Relaxed structures from a DFT study of these cases:
- MoCl5 adsorbed on a full inhibitor layer of pyrrole (bound by pyrrole → C4H4N* + ½ H2; 4.6 per nm²) on bare Mo(110)
- the reaction MoCl5 → MoCl4* + Cl* at a full inhibitor layer of pyrrole (bound by pyrrole → C4H4N* + ½ H2; 4.6 per nm²) on bare Mo(110)
- the reaction [C4H4N]* + MoCl5 → Cl* + [C4H4N]MoCl4* at a full inhibitor layer of pyrrole (bound by pyrrole → C4H4N* + ½ H2; 4.6 per nm²) on bare Mo(110)
- MoCl5 adsorbed on a full inhibitor layer of pyrrole (bound by pyrrole → C4H4N* + ½ H2; 4.6 per nm²), less one molecule per cell, on bare Mo(110)
- the reaction MoCl5 → MoCl4* + Cl* at a full inhibitor layer of pyrrole (bound by pyrrole → C4H4N* + ½ H2; 4.6 per nm²), less one molecule per cell, on bare Mo(110)

They can include metastable forms and reference structures, such as a clean host or a free molecule. Learned potentials proposed many of the starting structures, and made any amorphous part.

A slab (C28Cl5H28Mo89N7, net moment 2 μB), relaxed in r2SCAN+rVV10 with the first 44 atoms held:
157
Lattice="12.9631 0 0 -6.1003 11.8623 0 0 0 27.5" pbc="T T F"
Mo 6.482 0 6
Mo 9.15 0.539 6
Mo 11.819 1.078 6
Mo 1.525 1.618 6
Mo 4.194 2.157 6
Mo 6.863 2.696 6
Mo 9.532 3.235 6
Mo -0.762 3.774 6
Mo 1.906 4.314 6
Mo 4.575 4.853 6
Mo 7.244 5.392 6
Mo -3.05 5.931 6
Mo -0.381 6.47 6
Mo 2.288 7.01 6
Mo 4.957 7.549 6
Mo 7.625 8.088 6
Mo -2.669 8.627 6
Mo 0 9.166 6
Mo 2.669 9.706 6
Mo 5.338 10.245 6
Mo -4.957 10.784 6
Mo -2.288 11.323 6
Mo 0 0 8.223
Mo 2.669 0.539 8.223
Mo 5.338 1.078 8.223
Mo 8.007 1.618 8.223
Mo 10.676 2.157 8.223
Mo 0.381 2.696 8.223
Mo 3.05 3.235 8.223
Mo 5.719 3.774 8.223
Mo 8.388 4.314 8.223
Mo -1.906 4.853 8.223
Mo 0.763 5.392 8.223
Mo 3.431 5.931 8.223
Mo 6.1 6.47 8.223
Mo 8.769 7.01 8.223
Mo -1.525 7.549 8.223
Mo 1.144 8.088 8.223
Mo 3.813 8.627 8.223
Mo 6.482 9.166 8.223
Mo -3.813 9.706 8.223
Mo -1.144 10.245 8.223
Mo 1.525 10.784 8.223
Mo 4.194 11.323 8.223
Mo 9.153 0.541 10.445
Mo 6.848 2.7 10.427
Mo 4.564 4.855 10.434
Mo -3.05 5.938 10.38
Mo -0.378 6.468 10.428
Mo -0.007 9.176 10.423
Mo 5.304 10.262 10.438
Mo -4.954 10.768 10.447
Mo 0.386 11.86 10.448
Mo 11.826 1.106 10.489
Mo 1.531 1.604 10.457
Mo 4.179 2.138 10.465
Mo 9.526 3.224 10.473
Mo -0.763 3.78 10.452
Mo 1.92 4.282 10.47
Mo 7.236 5.362 10.452
Mo 2.291 7.033 10.453
Mo 4.94 7.538 10.483
Mo 7.611 8.086 10.457
Mo -2.664 8.637 10.475
Mo 2.669 9.694 10.496
Mo -2.285 11.294 10.487
Mo 8.745 7.005 12.533
Mo -1.495 7.531 12.528
Mo 2.624 0.525 12.582
Mo 7.96 1.658 12.637
Mo 3.009 3.182 12.62
Mo 5.647 3.751 12.586
Mo 8.462 4.314 12.641
Mo -1.968 4.878 12.564
Mo 0.78 5.391 12.644
Mo 3.359 5.929 12.649
Mo 1.131 8.081 12.622
Mo 6.493 9.202 12.559
Mo -1.156 10.296 12.636
Mo 1.516 10.754 12.564
Mo 4.228 11.367 12.631
Mo 6.883 11.797 12.592
Mo 5.349 1.055 12.68
Mo 10.689 2.112 12.653
Mo 0.3 2.826 12.732
Mo 6.111 6.412 12.722
Mo 3.913 8.695 12.872
Mo -3.792 9.537 12.865
H 0.113 0.845 14.265
N 1.894 2.11 14.335
N 7.644 3.342 14.39
H -1.024 5.175 14.443
N 3.087 7.417 14.407
C 1.264 0.785 14.472
N -1.111 3.008 14.479
N -2.246 9.71 14.489
N 3.711 10.302 14.502
C 6.26 3.647 14.642
C 7.713 6.565 14.58
C 8.431 7.853 14.648
C 6.094 8.16 14.613
C 7.384 8.896 14.649
H 1.521 10.222 14.581
C 5.578 2.37 14.749
N 6.324 6.765 14.727
H -1.955 7.563 14.66
C 1.722 7.8 14.663
C 6.601 1.339 14.777
C 7.887 2 14.751
C -1.598 4.295 14.797
C 3.27 6.072 14.788
C 0.98 6.549 14.764
C 1.953 5.495 14.852
C -1.587 8.559 14.951
C 2.447 10.691 14.962
H 8.118 5.699 15.089
H 6.434 0.381 15.243
H 5.258 8.503 15.208
H -2.261 11.716 15.237
H 8.768 1.729 15.314
H 4.666 2.258 15.315
H 6.049 4.477 15.308
H 1.719 4.556 15.325
H 4.159 5.734 15.3
H 0.055 6.487 15.315
C -1.859 10.724 15.349
H -3.745 7.918 15.388
H 1.604 8.546 15.444
H 7.482 9.711 15.354
H 5.653 10.537 15.383
H 11.543 1.13 15.459
C 11.357 2.189 15.467
C 4.595 10.696 15.496
C 2.405 2.406 15.573
C 1.424 0.412 15.843
H 3.009 3.284 15.75
C 10.66 4.256 15.997
C -0.902 8.846 16.122
C 2.551 11.231 16.231
H -5.108 11.398 16.305
C 10.642 2.921 16.41
C -1.059 10.22 16.362
C 2.138 1.403 16.495
H 10.215 5.099 16.505
C 3.918 11.238 16.563
H -0.374 8.143 16.746
H 1.737 11.568 16.853
H -0.675 10.779 17.202
H 10.162 2.523 17.29
Cl 4.199 7.722 17.424
H 2.452 1.415 17.528
Cl 7.603 4.95 17.508
H 4.364 11.573 17.487
Cl 4.389 4.459 17.725
Cl 7.368 8.186 18.065
Mo 5.873 6.332 18.166
Cl 5.715 6.202 20.382

A slab (C28Cl5H28Mo89N7, net moment 2 μB), relaxed in r2SCAN+rVV10 with the first 44 atoms held:
157
Lattice="12.9631 0 0 -6.1003 11.8623 0 0 0 27.5" pbc="T T F"
Mo 6.482 0 6
Mo 9.15 0.539 6
Mo 11.819 1.078 6
Mo 1.525 1.618 6
Mo 4.194 2.157 6
Mo 6.863 2.696 6
Mo 9.532 3.235 6
Mo -0.762 3.774 6
Mo 1.906 4.314 6
Mo 4.575 4.853 6
Mo 7.244 5.392 6
Mo -3.05 5.931 6
Mo -0.381 6.47 6
Mo 2.288 7.01 6
Mo 4.957 7.549 6
Mo 7.625 8.088 6
Mo -2.669 8.627 6
Mo 0 9.166 6
Mo 2.669 9.706 6
Mo 5.338 10.245 6
Mo -4.957 10.784 6
Mo -2.288 11.323 6
Mo 0 0 8.223
Mo 2.669 0.539 8.223
Mo 5.338 1.078 8.223
Mo 8.007 1.618 8.223
Mo 10.676 2.157 8.223
Mo 0.381 2.696 8.223
Mo 3.05 3.235 8.223
Mo 5.719 3.774 8.223
Mo 8.388 4.314 8.223
Mo -1.906 4.853 8.223
Mo 0.763 5.392 8.223
Mo 3.431 5.931 8.223
Mo 6.1 6.47 8.223
Mo 8.769 7.01 8.223
Mo -1.525 7.549 8.223
Mo 1.144 8.088 8.223
Mo 3.813 8.627 8.223
Mo 6.482 9.166 8.223
Mo -3.813 9.706 8.223
Mo -1.144 10.245 8.223
Mo 1.525 10.784 8.223
Mo 4.194 11.323 8.223
Mo 9.154 0.541 10.445
Mo 6.848 2.7 10.428
Mo 4.565 4.856 10.435
Mo -3.05 5.938 10.38
Mo -0.378 6.468 10.429
Mo 2.291 7.032 10.449
Mo -0.007 9.177 10.421
Mo 5.304 10.262 10.437
Mo -4.955 10.768 10.447
Mo 0.386 11.86 10.448
Mo 11.826 1.106 10.488
Mo 1.531 1.604 10.457
Mo 4.179 2.138 10.465
Mo 9.526 3.224 10.474
Mo -0.764 3.78 10.452
Mo 1.92 4.281 10.469
Mo 7.236 5.362 10.452
Mo 4.941 7.539 10.481
Mo 7.612 8.085 10.457
Mo -2.663 8.637 10.476
Mo 2.669 9.694 10.496
Mo -2.285 11.293 10.487
Mo 8.747 7.004 12.534
Mo -1.494 7.531 12.529
Mo 2.625 0.525 12.583
Mo 7.96 1.659 12.637
Mo 3.008 3.182 12.619
Mo 5.648 3.749 12.588
Mo 8.461 4.315 12.641
Mo -1.968 4.878 12.565
Mo 0.78 5.391 12.64
Mo 3.361 5.929 12.644
Mo 1.129 8.081 12.618
Mo 6.494 9.2 12.56
Mo -1.156 10.295 12.637
Mo 1.515 10.754 12.562
Mo 4.228 11.368 12.629
Mo 6.882 11.797 12.592
Mo 5.347 1.055 12.679
Mo 10.689 2.113 12.654
Mo 0.301 2.824 12.732
Mo 6.11 6.414 12.724
Mo 3.911 8.697 12.868
Mo -3.791 9.536 12.868
H 0.116 0.84 14.268
N 1.892 2.109 14.336
N 7.636 3.343 14.388
H -1.023 5.175 14.449
N 3.092 7.417 14.407
C 1.267 0.783 14.473
N -1.108 3.009 14.48
N -2.241 9.708 14.494
N 3.715 10.301 14.499
C 6.253 3.645 14.646
C 7.716 6.562 14.584
C 6.095 8.154 14.613
C 7.386 8.892 14.648
H 1.524 10.229 14.579
C 7.883 2 14.749
N 6.327 6.76 14.733
H -1.939 7.562 14.665
C 1.727 7.8 14.657
C 8.434 7.851 14.65
C 6.599 1.337 14.776
C 5.574 2.367 14.753
C -1.599 4.294 14.799
C 1.956 5.496 14.848
C 3.273 6.071 14.784
C 0.984 6.55 14.761
C -1.573 8.56 14.953
C 2.453 10.693 14.961
H 8.122 5.695 15.092
H 6.434 0.38 15.245
H 5.256 8.497 15.204
H -2.263 11.713 15.243
H 8.762 1.734 15.317
H 4.661 2.252 15.317
H 6.041 4.475 15.311
H 1.72 4.556 15.319
H 4.164 5.73 15.291
H 0.059 6.488 15.311
H -3.741 7.918 15.389
H 1.606 8.553 15.429
H 7.481 9.707 15.355
H 5.658 10.534 15.377
C -1.855 10.723 15.353
H 11.542 1.128 15.453
C 11.352 2.187 15.462
C 4.601 10.694 15.492
C 2.402 2.408 15.573
C 1.428 0.41 15.845
H 3.005 3.286 15.75
C 10.651 4.251 15.994
C -0.879 8.851 16.12
C 2.559 11.232 16.23
H -5.101 11.395 16.307
C 10.631 2.915 16.402
C -1.046 10.224 16.362
C 2.139 1.404 16.496
H 10.2 5.091 16.501
C 3.927 11.237 16.561
H -0.331 8.157 16.737
H 1.747 11.567 16.855
H -0.661 10.785 17.199
H 10.145 2.514 17.278
Cl 4.149 7.72 17.415
H 2.453 1.417 17.529
Cl 7.581 4.963 17.513
H 4.374 11.572 17.484
Cl 4.368 4.457 17.716
Cl 7.328 8.2 18.053
Mo 5.839 6.342 18.151
Cl 5.67 6.224 20.368

A slab (C28H28Mo88N7), relaxed in r2SCAN+rVV10 with the first 44 atoms held:
151
Lattice="12.9631 0 0 -6.1003 11.8623 0 0 0 25" pbc="T T F"
Mo 6.482 0 6
Mo 9.15 0.539 6
Mo 11.819 1.078 6
Mo 1.525 1.618 6
Mo 4.194 2.157 6
Mo 6.863 2.696 6
Mo 9.532 3.235 6
Mo -0.762 3.774 6
Mo 1.906 4.314 6
Mo 4.575 4.853 6
Mo 7.244 5.392 6
Mo -3.05 5.931 6
Mo -0.381 6.47 6
Mo 2.288 7.01 6
Mo 4.957 7.549 6
Mo 7.625 8.088 6
Mo -2.669 8.627 6
Mo 0 9.166 6
Mo 2.669 9.706 6
Mo 5.338 10.245 6
Mo -4.957 10.784 6
Mo -2.288 11.323 6
Mo 0 0 8.223
Mo 2.669 0.539 8.223
Mo 5.338 1.078 8.223
Mo 8.007 1.618 8.223
Mo 10.676 2.157 8.223
Mo 0.381 2.696 8.223
Mo 3.05 3.235 8.223
Mo 5.719 3.774 8.223
Mo 8.388 4.314 8.223
Mo -1.906 4.853 8.223
Mo 0.763 5.392 8.223
Mo 3.431 5.931 8.223
Mo 6.1 6.47 8.223
Mo 8.769 7.01 8.223
Mo -1.525 7.549 8.223
Mo 1.144 8.088 8.223
Mo 3.813 8.627 8.223
Mo 6.482 9.166 8.223
Mo -3.813 9.706 8.223
Mo -1.144 10.245 8.223
Mo 1.525 10.784 8.223
Mo 4.194 11.323 8.223
Mo 9.154 0.542 10.435
Mo 1.535 1.588 10.434
Mo 6.843 2.706 10.435
Mo 9.905 5.933 10.369
Mo -0.002 9.172 10.416
Mo 5.337 10.273 10.406
Mo -4.954 10.766 10.45
Mo 11.81 1.077 10.483
Mo 4.174 2.146 10.46
Mo 9.52 3.223 10.484
Mo -0.758 3.783 10.459
Mo 1.907 4.302 10.499
Mo 4.56 4.864 10.451
Mo 7.234 5.367 10.463
Mo -0.381 6.46 10.454
Mo 2.276 7.015 10.451
Mo 4.941 7.555 10.481
Mo 7.619 8.084 10.467
Mo -2.663 8.635 10.471
Mo 2.679 9.718 10.476
Mo -2.281 11.291 10.486
Mo 0.388 11.859 10.459
Mo 8.781 6.981 12.543
Mo -1.505 7.55 12.519
Mo 1.511 10.769 12.545
Mo 2.61 0.528 12.569
Mo 10.671 2.105 12.625
Mo 0.354 2.716 12.614
Mo 3.009 3.209 12.619
Mo 5.643 3.754 12.599
Mo -1.942 4.891 12.566
Mo 1.132 8.098 12.609
Mo 3.88 8.678 12.631
Mo 6.523 9.183 12.574
Mo -1.16 10.291 12.629
Mo 6.866 11.786 12.617
Mo 5.342 1.063 12.688
Mo 7.965 1.64 12.658
Mo 8.471 4.315 12.656
Mo 3.377 5.931 12.67
Mo 4.196 11.322 12.723
Mo 0.73 5.449 12.819
Mo 6.114 6.45 12.754
Mo -3.784 9.559 12.863
H 0.106 0.848 14.288
N 1.895 2.123 14.312
N -0.96 3.021 14.33
N 7.647 3.334 14.408
N 3.166 7.707 14.399
C 1.259 0.813 14.504
N -2.242 9.78 14.521
C -0.952 4.427 14.554
C 7.763 6.551 14.625
C 5.556 2.388 14.732
C 6.261 3.664 14.652
H 0.084 4.788 14.705
H -1.806 7.66 14.704
C 8.519 7.812 14.667
C 1.801 8.076 14.652
C 6.207 8.196 14.682
C 7.501 8.887 14.688
C 6.57 1.342 14.785
C 7.866 1.981 14.768
C 3.376 6.366 14.791
C 1.071 6.819 14.793
N 6.38 6.798 14.766
N 3.928 11.004 14.821
C 2.073 5.763 14.896
C -1.551 8.675 15.028
H 1.795 11.027 15.01
H 8.146 5.661 15.111
C 11.108 2.463 15.196
H 5.334 8.608 15.169
H -2.332 11.808 15.199
H 6.384 0.404 15.284
H 11.006 1.387 15.286
H 4.63 2.271 15.276
H 6.064 4.496 15.324
H 4.282 6.084 15.311
H 1.653 8.906 15.333
H 7.64 9.742 15.337
H 8.713 1.677 15.362
H 0.156 6.763 15.364
H -3.614 7.867 15.356
C -1.901 10.834 15.354
C 2.382 2.491 15.539
H 1.891 4.871 15.477
H 5.957 10.927 15.454
C 2.75 10.992 15.523
H 2.981 3.381 15.643
C -1.891 4.68 15.616
C 4.928 10.94 15.768
C 1.409 0.506 15.891
C 10.525 3.469 15.993
H -2.085 5.646 16.061
C -0.87 9.02 16.183
C -1.085 10.397 16.382
H -5.131 11.517 16.387
C 2.113 1.531 16.504
H 9.773 3.308 16.75
H -0.278 8.366 16.803
C 2.981 10.922 16.879
C 4.392 10.898 17.037
H -0.702 11.004 17.188
H 2.412 1.582 17.541
H 2.233 10.889 17.657
H 4.944 10.856 17.964

A slab (C28Cl5H28Mo89N7, net moment 2.2 μB), relaxed in r2SCAN+rVV10 with the first 44 atoms held:
157
Lattice="12.9631 0 0 -6.1003 11.8623 0 0 0 27.5" pbc="T T F"
Mo 6.482 0 6
Mo 9.15 0.539 6
Mo 11.819 1.078 6
Mo 1.525 1.618 6
Mo 4.194 2.157 6
Mo 6.863 2.696 6
Mo 9.532 3.235 6
Mo -0.762 3.774 6
Mo 1.906 4.314 6
Mo 4.575 4.853 6
Mo 7.244 5.392 6
Mo -3.05 5.931 6
Mo -0.381 6.47 6
Mo 2.288 7.01 6
Mo 4.957 7.549 6
Mo 7.625 8.088 6
Mo -2.669 8.627 6
Mo 0 9.166 6
Mo 2.669 9.706 6
Mo 5.338 10.245 6
Mo -4.957 10.784 6
Mo -2.288 11.323 6
Mo 0 0 8.223
Mo 2.669 0.539 8.223
Mo 5.338 1.078 8.223
Mo 8.007 1.618 8.223
Mo 10.676 2.157 8.223
Mo 0.381 2.696 8.223
Mo 3.05 3.235 8.223
Mo 5.719 3.774 8.223
Mo 8.388 4.314 8.223
Mo -1.906 4.853 8.223
Mo 0.763 5.392 8.223
Mo 3.431 5.931 8.223
Mo 6.1 6.47 8.223
Mo 8.769 7.01 8.223
Mo -1.525 7.549 8.223
Mo 1.144 8.088 8.223
Mo 3.813 8.627 8.223
Mo 6.482 9.166 8.223
Mo -3.813 9.706 8.223
Mo -1.144 10.245 8.223
Mo 1.525 10.784 8.223
Mo 4.194 11.323 8.223
Mo 9.149 0.541 10.442
Mo 6.832 2.699 10.44
Mo -0.771 3.776 10.418
Mo 7.221 5.383 10.439
Mo -3.048 5.941 10.369
Mo -0.368 6.473 10.441
Mo 7.626 8.105 10.437
Mo 0.013 9.157 10.435
Mo -4.944 10.766 10.445
Mo 11.826 1.112 10.481
Mo 1.521 1.605 10.467
Mo 4.189 2.15 10.515
Mo 9.511 3.232 10.452
Mo 1.919 4.285 10.5
Mo 4.549 4.856 10.478
Mo 2.305 7.028 10.469
Mo 4.954 7.56 10.468
Mo -2.653 8.641 10.465
Mo 2.67 9.709 10.458
Mo 5.304 10.25 10.45
Mo -2.273 11.302 10.483
Mo 0.382 11.857 10.471
Mo -1.979 4.854 12.504
Mo 8.812 6.992 12.489
Mo 2.595 0.513 12.588
Mo 8.008 1.633 12.595
Mo 10.695 2.088 12.649
Mo 8.449 4.307 12.619
Mo 0.707 5.38 12.605
Mo 3.475 6.022 12.64
Mo 6.165 6.481 12.645
Mo -1.481 7.497 12.588
Mo 1.171 8.093 12.586
Mo 6.569 9.182 12.604
Mo -1.153 10.266 12.629
Mo 1.51 10.72 12.585
Mo 4.215 11.34 12.588
Mo 6.871 11.785 12.571
Mo 2.935 3.152 12.66
Mo 5.712 3.754 12.684
Mo 5.37 1.026 12.827
Mo 0.267 2.875 12.779
Mo 3.812 8.652 12.764
Mo -3.783 9.623 12.854
H 0.028 0.697 14.28
H 3.943 0.667 14.304
N 1.593 2.166 14.416
N 8.084 3.174 14.394
Cl 3.993 4.392 14.431
H -1.389 5.047 14.395
N 0.454 7.211 14.411
N 3.668 10.247 14.438
C 1.186 0.765 14.47
N -1.207 2.881 14.509
C 7.899 6.471 14.512
C 6.719 3.533 14.615
C 8.708 7.69 14.619
C 6.42 8.231 14.611
H 1.554 9.743 14.594
N -2.624 10.404 14.619
C 6.97 1.211 14.726
C 8.279 1.822 14.71
C 5.962 2.275 14.731
C -1.927 4.09 14.676
N 6.505 6.781 14.746
C 7.767 8.83 14.666
C -1.706 11.523 14.684
H 1.747 5.567 14.907
H -0.965 8.728 14.883
H 8.245 5.582 15.024
C 2.392 10.332 15.001
C 0.799 6.047 15.089
Cl 3.526 7.361 15.05
C -0.662 7.711 15.075
H 6.826 0.251 15.172
H 9.155 1.468 15.233
H -3.356 7.621 15.208
H 5.607 8.697 15.171
H 5.584 10.802 15.206
H 5.103 2.249 15.392
H 6.579 4.301 15.378
H 7.907 9.631 15.38
C 4.523 10.756 15.4
C 11.525 2.151 15.651
C 1.953 2.514 15.684
C 1.364 0.361 15.833
H 11.917 1.16 15.782
H 2.308 3.503 15.921
C 10.417 4.081 15.93
C -2.679 9.91 15.888
C -1.286 11.632 16.05
C -0.022 5.879 16.202
C -0.941 6.927 16.197
H -3.272 9.056 16.15
H -5.042 11.276 16.248
C 2.471 10.824 16.289
H 9.841 4.888 16.36
H 5.419 0.55 16.473
C 10.724 2.859 16.533
C 3.823 11.119 16.532
C 1.852 1.436 16.554
Mo 5.528 6.777 16.572
C -1.881 10.621 16.769
H 0.058 5.082 16.925
H -1.7 7.127 16.939
H 1.647 10.927 16.979
H 4.251 11.507 17.443
H 10.39 2.51 17.499
H 2.098 1.457 17.605
Cl 4.447 5.024 17.575
Cl 7.582 6.286 17.608
H -1.773 10.415 17.823
Cl 5.1 8.504 18.013

A slab (C28Cl5H28Mo89N7, net moment 1.8 μB), relaxed in r2SCAN+rVV10 with the first 44 atoms held:
157
Lattice="12.9631 0 0 -6.1003 11.8623 0 0 0 27.5" pbc="T T F"
Mo 6.482 0 6
Mo 9.15 0.539 6
Mo 11.819 1.078 6
Mo 1.525 1.618 6
Mo 4.194 2.157 6
Mo 6.863 2.696 6
Mo 9.532 3.235 6
Mo -0.762 3.774 6
Mo 1.906 4.314 6
Mo 4.575 4.853 6
Mo 7.244 5.392 6
Mo -3.05 5.931 6
Mo -0.381 6.47 6
Mo 2.288 7.01 6
Mo 4.957 7.549 6
Mo 7.625 8.088 6
Mo -2.669 8.627 6
Mo 0 9.166 6
Mo 2.669 9.706 6
Mo 5.338 10.245 6
Mo -4.957 10.784 6
Mo -2.288 11.323 6
Mo 0 0 8.223
Mo 2.669 0.539 8.223
Mo 5.338 1.078 8.223
Mo 8.007 1.618 8.223
Mo 10.676 2.157 8.223
Mo 0.381 2.696 8.223
Mo 3.05 3.235 8.223
Mo 5.719 3.774 8.223
Mo 8.388 4.314 8.223
Mo -1.906 4.853 8.223
Mo 0.763 5.392 8.223
Mo 3.431 5.931 8.223
Mo 6.1 6.47 8.223
Mo 8.769 7.01 8.223
Mo -1.525 7.549 8.223
Mo 1.144 8.088 8.223
Mo 3.813 8.627 8.223
Mo 6.482 9.166 8.223
Mo -3.813 9.706 8.223
Mo -1.144 10.245 8.223
Mo 1.525 10.784 8.223
Mo 4.194 11.323 8.223
Mo 9.161 0.54 10.424
Mo 1.529 1.591 10.431
Mo -0.737 3.785 10.436
Mo 4.567 4.862 10.431
Mo 9.908 5.927 10.439
Mo 2.281 7.022 10.429
Mo -0.01 9.176 10.413
Mo 5.357 10.262 10.415
Mo 0.381 11.855 10.443
Mo 11.798 1.062 10.465
Mo 4.174 2.159 10.459
Mo 6.857 2.674 10.454
Mo 9.541 3.249 10.495
Mo 1.917 4.326 10.474
Mo 7.245 5.366 10.466
Mo -0.383 6.465 10.462
Mo 4.947 7.55 10.467
Mo 7.633 8.069 10.461
Mo -2.669 8.631 10.491
Mo 2.683 9.735 10.461
Mo -4.962 10.762 10.474
Mo -2.288 11.297 10.488
Mo 0.365 2.704 12.475
Mo -1.471 7.608 12.542
Mo 1.493 10.786 12.539
Mo 2.603 0.556 12.572
Mo 7.96 1.714 12.637
Mo 10.709 2.141 12.603
Mo 2.992 3.223 12.621
Mo 5.637 3.805 12.623
Mo -1.837 4.902 12.648
Mo 3.381 5.941 12.64
Mo 1.136 8.115 12.584
Mo 3.854 8.721 12.569
Mo 6.457 9.207 12.642
Mo -6.086 11.835 12.628
Mo 5.363 1.1 12.681
Mo 8.372 4.199 12.665
Mo 6.063 6.479 12.686
Mo 8.731 7.015 12.671
Mo -1.166 10.322 12.652
Mo 4.181 11.384 12.717
Mo 0.744 5.457 12.806
Mo -3.784 9.566 12.864
H 0.157 1.08 14.271
N -1.233 3.069 14.316
H 0.625 4.12 14.259
N 2.045 2.19 14.375
N 3.152 7.826 14.367
C 5.422 2.407 14.527
Cl 9.61 5.304 14.486
N 6.106 7.613 14.48
N -2.286 9.855 14.509
C 1.269 0.962 14.564
C 6.647 1.567 14.559
C -0.474 4.295 14.558
C 7.4 7.039 14.551
C 1.785 8.145 14.627
C 3.399 6.488 14.744
C 8.389 8.132 14.713
C 7.774 2.545 14.78
C 5.856 3.802 14.818
C 1.087 6.873 14.76
H -1.895 7.743 14.797
C 6.19 8.956 14.813
C 7.57 9.35 14.832
H 1.686 11.068 14.814
N 3.828 11.384 14.804
C 2.119 5.845 14.87
C -1.579 8.764 15.026
H 3.734 0.038 15.143
H 4.551 2.048 15.065
H 6.639 0.709 15.223
H 7.461 6.182 15.213
H 5.348 9.47 15.249
H 4.291 6.257 15.313
H 0.151 6.803 15.286
H 1.601 8.988 15.28
H -5.032 10.227 15.345
C -1.877 10.949 15.258
H 8.608 2.168 15.357
N 7.15 3.684 15.435
H 5.178 4.447 15.362
H -3.788 7.973 15.442
C 2.609 11.126 15.391
C 11.194 2.708 15.51
H 1.985 4.956 15.468
H 10.544 1.851 15.59
C 2.532 2.525 15.605
H 5.768 11.646 15.646
H 3.199 3.366 15.734
C 4.734 11.423 15.845
C 1.335 0.677 15.965
C -0.571 4.536 15.967
C -0.824 9.165 16.123
C -1 10.549 16.26
C -1.386 3.576 16.528
H -0.048 5.301 16.516
H -5.317 11.767 16.477
C 2.125 1.628 16.585
H -0.229 8.527 16.758
C 2.733 10.981 16.752
H -0.579 11.195 17.016
C 4.106 11.184 17.045
Mo 7.249 4.105 17.315
Cl 5.738 5.981 17.318
H 1.941 10.797 17.459
H 2.389 1.685 17.63
H -1.705 3.5 17.555
Cl 8.953 5.649 17.767
Cl 8.711 2.353 17.944
H 4.563 11.188 18.023
Cl 5.475 2.78 18.076

A slab (C24Cl5H24Mo89N6, net moment 2.6 μB), relaxed in r2SCAN+rVV10 with the first 44 atoms held:
148
Lattice="12.9631 0 0 -6.1003 11.8623 0 0 0 27.5" pbc="T T F"
Mo 6.482 0 6
Mo 9.15 0.539 6
Mo 11.819 1.078 6
Mo 1.525 1.618 6
Mo 4.194 2.157 6
Mo 6.863 2.696 6
Mo 9.532 3.235 6
Mo -0.762 3.774 6
Mo 1.906 4.314 6
Mo 4.575 4.853 6
Mo 7.244 5.392 6
Mo -3.05 5.931 6
Mo -0.381 6.47 6
Mo 2.288 7.01 6
Mo 4.957 7.549 6
Mo 7.625 8.088 6
Mo -2.669 8.627 6
Mo 0 9.166 6
Mo 2.669 9.706 6
Mo 5.338 10.245 6
Mo -4.957 10.784 6
Mo -2.288 11.323 6
Mo 0 0 8.223
Mo 2.669 0.539 8.223
Mo 5.338 1.078 8.223
Mo 8.007 1.618 8.223
Mo 10.676 2.157 8.223
Mo 0.381 2.696 8.223
Mo 3.05 3.235 8.223
Mo 5.719 3.774 8.223
Mo 8.388 4.314 8.223
Mo -1.906 4.853 8.223
Mo 0.763 5.392 8.223
Mo 3.431 5.931 8.223
Mo 6.1 6.47 8.223
Mo 8.769 7.01 8.223
Mo -1.525 7.549 8.223
Mo 1.144 8.088 8.223
Mo 3.813 8.627 8.223
Mo 6.482 9.166 8.223
Mo -3.813 9.706 8.223
Mo -1.144 10.245 8.223
Mo 1.525 10.784 8.223
Mo 4.194 11.323 8.223
Mo 6.488 0.002 10.406
Mo 9.179 0.538 10.431
Mo 11.83 1.089 10.422
Mo 1.548 1.607 10.432
Mo 6.883 2.682 10.444
Mo 4.563 4.872 10.432
Mo 9.892 5.929 10.379
Mo -0.01 9.166 10.445
Mo 5.317 10.255 10.432
Mo 4.181 2.173 10.472
Mo 9.527 3.256 10.474
Mo -0.759 3.756 10.476
Mo 1.909 4.299 10.473
Mo 7.226 5.359 10.475
Mo -0.385 6.451 10.451
Mo 2.278 7.017 10.454
Mo 4.933 7.54 10.468
Mo 7.614 8.09 10.468
Mo -2.668 8.618 10.48
Mo 2.669 9.686 10.48
Mo -4.936 10.778 10.47
Mo -2.287 11.306 10.531
Mo 8.021 1.588 12.503
Mo 8.738 6.954 12.547
Mo 6.846 11.847 12.54
Mo 2.719 0.519 12.644
Mo 0.42 2.684 12.614
Mo 3.007 3.191 12.587
Mo 5.679 3.759 12.626
Mo -1.975 4.95 12.587
Mo 3.338 5.918 12.636
Mo -1.596 7.543 12.592
Mo 1.131 8.023 12.627
Mo 6.535 9.143 12.579
Mo -1.014 10.275 12.601
Mo 1.504 10.771 12.556
Mo 4.266 11.342 12.608
Mo 10.669 2.101 12.689
Mo 6.051 6.458 12.687
Mo 5.338 1.046 12.772
Mo 8.364 4.312 12.787
Mo 0.661 5.357 12.771
Mo 3.856 8.727 12.826
Mo -3.92 9.691 12.965
N -0.78 2.81 14.33
N 7.058 3.306 14.365
N 2.981 7.526 14.395
C 6.992 1.852 14.471
C -1.082 4.231 14.47
H 1.484 10.334 14.521
N 3.688 10.286 14.503
N -4.05 11.297 14.496
C 7.679 6.386 14.615
C 6.116 8.034 14.605
Cl -1.762 9.051 14.617
H 6.755 11.364 14.578
C 10.374 4.277 14.67
N 6.293 6.638 14.705
C 8.429 7.626 14.699
C 1.62 7.857 14.715
C 7.432 8.725 14.682
C 0.825 0.05 14.808
C 5.801 3.785 14.792
C 3.236 6.178 14.762
H 7.852 1.358 14.924
C 5.666 1.462 14.92
C 11.136 2.076 14.897
C 4.912 2.686 14.948
C 1.938 5.553 14.89
C 0.933 6.593 14.851
C 2.435 10.805 14.863
C 10.017 2.899 15.023
H 8.023 5.488 15.119
H 5.694 4.78 15.196
H 5.263 8.401 15.159
H 11.26 1.082 15.294
H -0.517 4.7 15.275
H 9.996 5.08 15.295
H 4.13 5.941 15.324
H -3.671 7.667 15.348
H 3.914 2.773 15.363
H 1.788 4.593 15.368
H -0.016 6.531 15.362
H 1.463 8.659 15.43
H 7.534 9.515 15.421
H -2.129 11.463 15.375
C -3.133 11.835 15.362
H 5.511 0.641 15.605
H 9.128 2.643 15.576
H 5.562 10.317 15.554
C 4.525 10.597 15.56
C 0.991 0.864 15.935
C 2.504 11.376 16.126
C 2.343 0.83 16.266
H 0.219 1.418 16.443
C 3.836 11.245 16.561
H 1.674 11.771 16.689
H 2.826 1.319 17.098
Cl -1.862 6.542 17.181
H 4.247 11.567 17.506
Cl -0.599 10.724 17.565
Cl -3.985 9.426 17.743
Mo -1.816 8.764 17.911
Cl -1.367 8.414 20.094
